Relaxed structures from a DFT study of interstitial H in amorphous In-Ga-Zn oxide (In:Ga:Zn = 5:1:6)

They can include metastable forms and reference structures, such as a clean host or a free molecule. Learned potentials proposed many of the starting structures, and made any amorphous part.

A periodic cell (Ga6HIn30O90Zn36, charge -1), relaxed in HSE06:
163
Lattice="12.7547 0 0 0 12.7547 0 0 0 12.7547" pbc="T T T"
O 10.354 0.988 0.008
In 1.285 11.596 0.028
O 7.325 0.866 0.152
O 2.031 1.075 0.246
In 8.807 2.438 0.242
Zn 10.31 6.101 0.444
Zn 4.795 10.155 0.37
O 0.931 4.302 0.471
Zn 9.81 9.52 0.646
O 6.935 3.408 0.66
In 11.802 3.407 0.74
O 3.19 11.37 1.075
Zn 3.079 4.592 1.507
In 6.427 5.24 1.476
O 9.184 11.264 1.465
O 4.757 1.225 1.631
O 6.916 7.357 1.579
O 9.967 7.748 1.599
O 12.732 12.078 1.645
O 0.397 7.733 1.697
O 3.59 8.587 1.738
O 6.215 10.082 1.7
Zn 0.566 5.748 1.758
In 10.598 0.321 1.943
In 6.777 1.143 2.128
In 1.235 1.307 2.138
O 11.531 5.085 2.123
O 12.062 1.976 2.156
O 8.925 1.801 2.313
O 2.395 2.917 2.733
O 4.769 4.851 2.654
O 8.086 5.094 2.794
O 2.157 5.751 2.831
In 5.379 8.528 2.829
Zn 7.814 10.535 2.773
Ga 2.976 11.109 2.847
In 11.548 7.855 3.043
In 2.045 7.881 3.118
In 8.392 7.114 3.173
In 4.401 2.659 3.345
O 7.194 12.292 3.472
O 6.438 2.572 3.608
O 1.7 9.974 3.555
In 12.703 11.287 3.587
O 1.887 12.62 3.559
O 11.32 9.748 3.735
In 8.36 3.279 3.794
O 8.33 9.073 3.932
O 4.379 10.69 3.922
O 10.715 12.537 3.899
Ga 11.294 4.832 3.965
Zn 1.791 4.163 4.128
O 10.385 6.519 4.129
O 6.264 7.189 4.246
O 3.658 7.805 4.447
O 0.385 7.583 4.541
Zn 5.53 12.164 4.537
Zn 8.731 0.086 4.552
O 10.204 3.571 4.628
In 4.551 5.86 4.603
O 4.277 1.016 4.705
O 0.143 4.685 4.857
O 3.607 4.032 4.986
Zn 9.731 9.853 4.992
Ga 2.597 0.455 5.188
O 8.344 1.752 5.511
In 3.318 9.664 5.547
Zn 12.644 9.203 5.574
O 12.686 11.245 5.721
Zn 11.057 12.245 5.833
O 1.798 1.864 6.006
Zn 0.53 6.251 6.008
Zn 10.301 6.95 6.04
O 9.205 11.493 5.976
O 8.622 5.99 6.148
Zn 10.099 2.362 6.187
In 6.433 7.883 6.283
O 10.793 8.812 6.307
O 5.226 9.559 6.315
O 2.898 11.756 6.321
O 6.177 12.423 6.355
Zn 3.427 2.866 6.54
O 1.58 9.247 6.643
O 4.931 6.304 6.706
H 8.112 6.637 6.656
In 6.634 1.677 6.836
O 11.291 1.046 6.88
O 6.496 3.699 6.992
O 11.644 6.119 7.082
Zn 0.347 1.787 7.29
Zn 8.212 4.488 7.336
Zn 1.202 11.225 7.331
Zn 7.809 11.718 7.284
Zn 4.431 12.418 7.34
O 1.708 6.495 7.632
O 4.566 1.571 7.748
O 9.809 3.555 7.674
Zn 3.538 7.104 7.84
Ga 11.244 4.613 7.948
O 0.037 3.565 8.188
O 3.455 3.895 8.171
Zn 10.794 9.037 8.171
Zn 5.534 9.868 8.18
O 0.586 0.089 8.342
Zn 1.059 8.303 8.298
In 5.453 4.897 8.35
O 7.453 0.685 8.538
Zn 1.747 4.727 8.556
Zn 11.348 12.64 8.556
O 3.922 8.812 8.745
O 7.268 10.554 8.713
Zn 7.728 7.401 8.802
O 7.6 5.42 9.025
O 4.62 11.466 9.015
O 10.724 10.822 9.119
O 1.314 10.244 9.166
O 9.462 8.193 9.334
Ga 4.04 2.371 9.369
O 12.216 8.277 9.381
O 4.335 6.266 9.543
O 10.656 1.159 9.822
O 10.872 5.046 9.781
Zn 8.766 1.135 9.883
Zn 1.553 0.22 9.983
In 6.256 12.286 10.023
O 2.409 1.948 10.066
In 8.765 10.035 10.137
In 3.168 10.301 10.104
O 5.15 3.723 10.153
Zn 12.325 3.689 10.155
Zn 4.95 7.973 10.247
O 6.804 8.214 10.294
Zn 10.891 7.096 10.37
In 12.359 10.184 10.433
O 1.356 4.561 10.459
In 8.919 4.708 10.578
O 5.041 1.192 10.804
O 8.263 12.039 10.781
O 8.151 2.784 10.896
O 2.727 11.99 11.211
O 12.699 12.228 11.213
Ga 11.516 0.871 11.384
In 4.134 5.367 11.399
O 12.497 2.446 11.613
O 4.112 9.129 11.589
In 6.108 2.719 11.706
O 9.019 6.448 11.709
Zn 0.889 5.864 11.769
In 1.909 2.9 11.854
O 11.927 6.656 12.038
O 11.132 9.57 12.001
O 5.634 11.593 12.037
O 1.212 9.574 12.121
In 7.33 7.587 12.219
O 8.237 9.548 12.167
O 5.927 5.942 12.27
O 2.614 6.488 12.319
In 4.085 0.292 12.617
O 3.725 3.716 12.608
O 10.057 4.092 12.642
Zn 2.716 8.34 12.733
In 7.654 11.551 12.75
Zn 12.48 8.415 12.753

A periodic cell (Ga6HIn30O90Zn36, charge -1), relaxed in r2SCAN:
163
Lattice="12.7547 0 0 0 12.7547 0 0 0 12.7547" pbc="T T T"
In 7.612 11.507 -0.001
In 1.285 11.597 0.009
O 7.294 0.831 0.136
O 2.02 1.058 0.227
In 8.79 2.403 0.208
Zn 4.78 10.101 0.347
Zn 10.312 6.088 0.427
O 0.928 4.286 0.465
Zn 9.819 9.524 0.624
O 6.925 3.363 0.719
In 11.783 3.387 0.723
O 3.196 11.357 1.052
O 9.213 11.26 1.45
Zn 3.078 4.619 1.471
In 6.433 5.24 1.47
O 6.893 7.369 1.528
O 4.727 1.215 1.619
O 9.97 7.75 1.568
O 12.716 12.083 1.622
Zn 0.557 5.734 1.75
O 0.395 7.723 1.672
O 3.619 8.621 1.699
O 6.247 10.125 1.657
In 10.607 0.289 1.92
In 6.753 1.126 2.115
In 1.227 1.308 2.133
O 11.507 5.097 2.114
O 12.044 1.983 2.177
O 8.928 1.765 2.292
O 4.761 4.842 2.634
O 2.377 2.936 2.717
O 2.151 5.753 2.817
Zn 7.845 10.555 2.765
Ga 2.984 11.084 2.829
O 8.067 5.106 2.858
In 5.38 8.607 2.882
In 11.55 7.849 3.039
In 8.389 7.176 3.073
In 2.054 7.886 3.091
In 4.383 2.656 3.329
O 1.681 9.963 3.5
O 7.207 12.284 3.473
O 1.893 12.6 3.548
O 6.421 2.533 3.636
In 12.706 11.285 3.578
O 11.301 9.755 3.708
In 8.359 3.218 3.76
O 8.326 9.1 3.928
O 4.408 10.647 3.897
O 10.736 12.54 3.905
Ga 11.277 4.853 3.963
Zn 1.782 4.18 4.12
O 10.344 6.538 4.141
O 6.31 7.186 4.213
O 3.684 7.806 4.411
Zn 8.759 0.071 4.536
O 0.381 7.578 4.528
Zn 5.541 12.143 4.527
In 4.584 5.858 4.585
O 4.283 0.989 4.687
O 10.155 3.637 4.671
O 0.127 4.681 4.854
O 3.597 4.032 4.974
Zn 9.742 9.879 4.974
H 8.504 5.546 5.124
Ga 2.602 0.433 5.182
O 8.366 1.733 5.489
Zn 12.656 9.188 5.571
In 3.417 9.618 5.602
O 12.689 11.225 5.73
Zn 11.076 12.255 5.844
O 1.797 1.85 5.991
O 8.417 6.013 5.971
Zn 0.48 6.256 6.001
O 9.229 11.502 5.978
Zn 10.15 6.987 6.058
Zn 10.081 2.381 6.205
In 6.652 7.749 6.283
O 10.782 8.81 6.283
O 5.375 9.476 6.25
O 2.924 11.724 6.309
O 6.191 12.41 6.338
Zn 3.421 2.861 6.518
O 1.611 9.224 6.611
O 4.978 6.308 6.686
In 6.635 1.688 6.793
O 11.294 1.078 6.869
O 6.497 3.72 6.945
O 11.546 6.131 7.024
Zn 0.354 1.804 7.284
Zn 8.18 4.581 7.325
Zn 1.218 11.214 7.311
Zn 7.832 11.731 7.275
Zn 4.448 12.414 7.323
O 1.697 6.483 7.585
O 4.566 1.568 7.719
O 9.755 3.604 7.667
Zn 3.539 7.109 7.764
Ga 11.226 4.626 7.937
O 3.447 3.891 8.144
Zn 10.82 9.02 8.147
Zn 5.614 9.838 8.11
O 0.034 3.588 8.166
O 0.586 0.088 8.31
In 5.442 4.901 8.33
Zn 1.074 8.298 8.268
O 7.467 0.695 8.508
Zn 1.756 4.737 8.536
Zn 11.344 12.634 8.524
O 3.943 8.822 8.644
Zn 7.763 7.433 8.74
O 7.305 10.568 8.707
O 7.596 5.449 9.014
O 4.659 11.438 8.968
O 1.333 10.237 9.123
O 10.749 10.819 9.086
Ga 4.04 2.359 9.348
O 9.492 8.19 9.325
O 12.239 8.252 9.357
O 4.282 6.277 9.505
O 10.653 1.174 9.78
O 10.885 5.054 9.776
Zn 1.557 0.206 9.947
Zn 8.761 1.144 9.868
O 2.392 1.946 10.027
In 6.277 12.283 10.002
O 5.136 3.73 10.129
Zn 12.342 3.718 10.143
In 8.82 10.056 10.131
In 3.204 10.296 10.053
Zn 4.96 7.972 10.161
O 6.807 8.213 10.244
O 1.391 4.583 10.45
Zn 10.88 7.103 10.376
In 12.386 10.171 10.408
In 8.913 4.702 10.564
O 5.035 1.192 10.779
O 8.289 12.054 10.791
O 8.113 2.777 10.888
O 2.726 11.978 11.172
O 12.7 12.226 11.18
Ga 11.521 0.875 11.34
In 4.122 5.375 11.37
O 4.103 9.078 11.543
O 12.503 2.454 11.579
In 6.047 2.753 11.738
O 9.045 6.465 11.683
In 1.917 2.887 11.838
Zn 0.89 5.86 11.78
O 11.112 9.541 11.949
O 11.93 6.645 12.031
O 5.602 11.544 11.987
O 1.205 9.559 12.102
O 5.972 5.862 12.215
In 7.318 7.578 12.169
O 8.246 9.534 12.151
O 2.62 6.449 12.395
In 4.088 0.269 12.589
O 3.758 3.693 12.594
O 10.031 4.094 12.629
O 10.38 1.006 12.739
Zn 2.703 8.327 12.711
Zn 12.466 8.413 12.743

A periodic cell (Ga6HIn30O90Zn36, charge -1), relaxed in HSE06:
163
Lattice="12.7547 0 0 0 12.7547 0 0 0 12.7547" pbc="T T T"
In 1.297 11.596 0.01
O 7.322 0.866 0.123
O 2.029 1.062 0.229
In 8.814 2.427 0.212
Zn 4.807 10.135 0.349
Zn 10.322 6.096 0.414
O 0.926 4.303 0.458
Zn 9.813 9.522 0.61
O 6.951 3.409 0.656
In 11.805 3.402 0.734
O 3.201 11.364 1.059
O 9.19 11.262 1.437
Zn 3.073 4.597 1.492
In 6.427 5.24 1.47
O 6.911 7.354 1.529
O 4.75 1.233 1.591
O 9.977 7.751 1.571
O 12.726 12.078 1.62
Zn 0.556 5.745 1.747
O 0.38 7.724 1.687
O 3.585 8.597 1.731
O 6.206 10.071 1.7
In 10.613 0.305 1.913
In 6.762 1.127 2.095
In 1.241 1.297 2.127
O 12.065 1.97 2.145
O 11.519 5.087 2.124
O 8.93 1.779 2.28
O 4.764 4.845 2.638
O 2.386 2.916 2.723
Zn 7.813 10.541 2.742
O 2.147 5.749 2.819
Ga 2.971 11.069 2.829
O 8.052 5.113 2.868
In 5.35 8.564 2.876
In 11.543 7.853 3.045
In 8.389 7.175 3.064
In 2.035 7.879 3.11
In 4.393 2.656 3.324
O 7.189 12.289 3.447
O 1.658 9.961 3.481
O 1.891 12.601 3.543
O 6.43 2.552 3.575
In 12.702 11.28 3.563
In 8.359 3.224 3.743
O 11.312 9.751 3.717
O 8.338 9.091 3.903
O 4.375 10.655 3.919
O 10.717 12.536 3.875
Ga 11.282 4.851 3.967
Zn 1.787 4.173 4.119
O 10.35 6.534 4.133
O 6.278 7.188 4.219
O 3.655 7.794 4.431
Zn 8.733 0.072 4.527
O 0.371 7.579 4.534
Zn 5.531 12.152 4.519
O 10.155 3.624 4.642
In 4.57 5.858 4.59
O 4.28 0.999 4.671
O 0.13 4.681 4.854
O 3.608 4.03 4.97
Zn 9.735 9.87 4.972
H 8.534 5.544 5.122
Ga 2.607 0.435 5.17
O 8.344 1.741 5.479
Zn 12.647 9.204 5.56
In 3.406 9.622 5.6
O 12.686 11.243 5.705
Zn 11.069 12.268 5.809
O 1.808 1.846 5.99
O 8.43 6.008 5.962
Zn 0.474 6.256 6.009
O 9.219 11.505 5.96
Zn 10.16 6.987 6.052
Zn 10.068 2.382 6.192
In 6.618 7.738 6.289
O 10.776 8.814 6.292
O 5.336 9.454 6.277
O 2.928 11.739 6.307
O 6.188 12.42 6.334
Zn 3.43 2.86 6.522
O 1.605 9.247 6.609
O 4.971 6.279 6.689
In 6.646 1.679 6.823
O 11.283 1.071 6.862
O 6.497 3.698 6.983
O 11.543 6.125 7.031
Zn 0.347 1.796 7.264
Zn 8.173 4.594 7.323
Zn 1.218 11.226 7.301
Zn 7.819 11.713 7.265
Zn 4.451 12.413 7.331
O 9.754 3.613 7.642
O 1.701 6.49 7.601
O 4.574 1.566 7.732
Zn 3.555 7.086 7.791
Ga 11.223 4.62 7.935
Zn 5.599 9.815 8.132
O 0.021 3.58 8.161
O 3.45 3.882 8.157
Zn 10.814 9.033 8.156
O 0.591 0.092 8.312
In 5.446 4.886 8.346
Zn 1.096 8.316 8.276
O 7.467 0.684 8.516
Zn 1.752 4.731 8.542
Zn 11.358 12.643 8.534
O 3.926 8.804 8.69
O 7.303 10.557 8.707
Zn 7.751 7.43 8.75
O 7.597 5.439 9.024
O 4.663 11.429 8.979
O 1.338 10.253 9.141
O 10.748 10.823 9.101
O 9.49 8.191 9.336
Ga 4.045 2.359 9.357
O 12.246 8.274 9.352
O 4.307 6.254 9.523
O 10.667 1.169 9.797
O 10.873 5.046 9.77
Zn 8.775 1.143 9.862
Zn 1.556 0.209 9.958
In 6.277 12.272 9.998
O 2.412 1.937 10.055
O 5.146 3.715 10.145
Zn 12.326 3.691 10.137
In 8.807 10.045 10.123
In 3.201 10.298 10.065
Zn 4.947 7.961 10.201
O 6.799 8.203 10.262
O 1.357 4.558 10.443
Zn 10.908 7.102 10.352
In 12.385 10.177 10.413
In 8.914 4.713 10.558
O 5.055 1.182 10.782
O 8.287 12.049 10.764
O 8.152 2.785 10.879
O 2.739 11.979 11.183
O 12.71 12.227 11.189
Ga 11.526 0.87 11.359
In 4.129 5.366 11.388
O 12.5 2.447 11.597
O 4.115 9.115 11.56
In 6.106 2.719 11.703
O 9.017 6.439 11.703
In 1.908 2.892 11.84
Zn 0.895 5.861 11.756
O 11.933 6.657 12.018
O 11.132 9.56 11.963
O 5.645 11.577 12.015
O 8.238 9.547 12.14
O 1.209 9.573 12.11
O 5.931 5.913 12.248
In 7.319 7.577 12.177
O 2.615 6.486 12.319
In 4.09 0.277 12.587
O 3.718 3.712 12.595
O 10.063 4.087 12.636
O 10.36 0.979 12.736
Zn 2.721 8.342 12.721
Zn 12.478 8.417 12.745
In 7.665 11.552 12.719
